Relaxed structures: P63/mmc Ti(10-11) on Fm-3m Rh2P(100)

3 cells of Ti(10-11) on 3 of Rh2P(100), with [2-1-1-3] along [001]; the film is strained by +1.6% and −3.9% in the plane and +1.4% along its normal. The learned potential PET-MAD placed the film on the substrate, for up to three pairs of terminations. DFT then relaxed up to 6 Å on each side of the interface, with the rest of the substrate held and the rest of the film rigid, and the same atoms of each slab alone.

The interface (P15Rh30Ti36), relaxed in r2SCAN+rVV10:
81
Lattice="3.8877 3.8877 0 -7.7754 3.8877 0 0 0 38.4" pbc="T T F"
P -1.943 1.945 6.512
P 1.945 1.945 6.512
P -1.943 5.833 6.512
Rh -3.886 1.944 7.72
Rh 0.001 1.944 7.72
Rh -5.83 3.889 7.72
Rh -1.942 3.889 7.72
Rh 1.946 3.889 7.72
Rh -3.886 5.831 7.72
P 0.001 0 9.105
P -3.887 3.888 9.105
P 0.001 3.888 9.105
Rh 0 1.943 10.467
Rh -5.832 3.887 10.467
Rh -1.944 3.887 10.467
Rh 1.943 3.887 10.467
Rh -3.888 5.83 10.467
Rh 0 5.83 10.467
P -1.944 1.944 11.83
P 1.944 1.944 11.83
P -1.944 5.832 11.83
Rh -3.888 1.944 13.204
Rh 0 1.944 13.204
Rh -5.832 3.888 13.204
Rh -1.944 3.888 13.204
Rh 1.944 3.888 13.204
Rh -3.888 5.832 13.204
P 0.004 0.004 14.58
P -3.891 3.895 14.569
P 0.012 3.891 14.57
Rh -3.877 1.955 15.92
Rh -1.936 3.901 15.946
Rh 0.026 1.963 15.975
Rh -5.832 3.892 15.951
Rh 1.963 3.909 15.959
Rh -3.893 5.835 15.983
P -1.898 1.994 17.289
P 1.957 1.964 17.345
P -1.954 5.82 17.281
Rh -3.873 1.974 18.618
Rh -5.909 3.845 18.699
Rh 2.077 3.99 18.716
Rh 0.076 2.065 18.777
Rh -1.931 3.909 18.753
Rh -3.917 5.765 18.804
Ti 0.263 4.209 20.31
Ti -4.22 3.519 20.433
Ti 0.069 0.093 20.509
Ti -5.73 5.905 20.676
Ti -1.665 2.355 20.886
Ti -2.335 5.413 20.864
Ti 0.453 2.005 22.843
Ti -5.956 3.512 22.818
Ti -0.654 4.701 22.859
Ti 2.096 4.355 23.008
Ti -3.146 3.251 23.073
Ti -4.363 5.843 23.117
Ti -1.145 2.753 24.99
Ti -2.401 5.352 25.015
Ti 0.147 0.173 25.057
Ti 1.667 2.612 25.358
Ti -4.813 3.908 25.358
Ti 0.371 5.204 25.358
Ti -1.514 0.857 27.27
Ti -2.81 3.449 27.27
Ti -4.106 6.041 27.27
Ti -0.024 3.305 27.6
Ti -6.504 4.601 27.6
Ti -1.32 5.897 27.6
Ti 1.987 2.859 29.502
Ti -4.492 4.154 29.502
Ti 0.691 5.45 29.502
Ti -0.413 1.382 29.91
Ti -1.709 3.974 29.91
Ti -3.004 6.565 29.91
Ti 0.357 3.601 31.616
Ti -6.123 4.897 31.616
Ti -0.939 6.193 31.616
Ti -2.055 2.162 31.971
Ti 3.129 3.458 31.971
Ti -3.351 4.754 31.971

The strained slab of P63/mmc Ti(10-11) alone (Ti36), relaxed in r2SCAN+rVV10:
36
Lattice="3.8877 3.8877 0 -7.7754 3.8877 0 0 0 25.6" pbc="T T F"
Ti -4.193 2.792 7.093
Ti 0.991 4.089 7.094
Ti -5.489 5.383 7.093
Ti -1.418 2.533 7.479
Ti 3.766 3.827 7.48
Ti -2.715 5.123 7.48
Ti 0.657 2.246 9.228
Ti -5.823 3.541 9.228
Ti -0.64 4.836 9.228
Ti -3.028 3.293 9.596
Ti 2.157 4.591 9.597
Ti -4.324 5.885 9.596
Ti 0.25 0.257 11.507
Ti -1.046 2.849 11.507
Ti -2.342 5.441 11.507
Ti 1.735 2.69 11.841
Ti -4.744 3.985 11.841
Ti 0.439 5.281 11.841
Ti -1.445 0.935 13.753
Ti -2.741 3.526 13.753
Ti -4.037 6.118 13.753
Ti 0.044 3.382 14.083
Ti -6.435 4.678 14.083
Ti -1.252 5.974 14.083
Ti -3.128 1.64 15.985
Ti 2.056 2.936 15.985
Ti -4.424 4.232 15.985
Ti -0.344 1.459 16.392
Ti -1.64 4.051 16.392
Ti -2.936 6.643 16.392
Ti -4.758 2.383 18.099
Ti 0.425 3.679 18.099
Ti -6.054 4.974 18.099
Ti -1.986 2.24 18.454
Ti 3.197 3.536 18.454
Ti -3.282 4.832 18.454
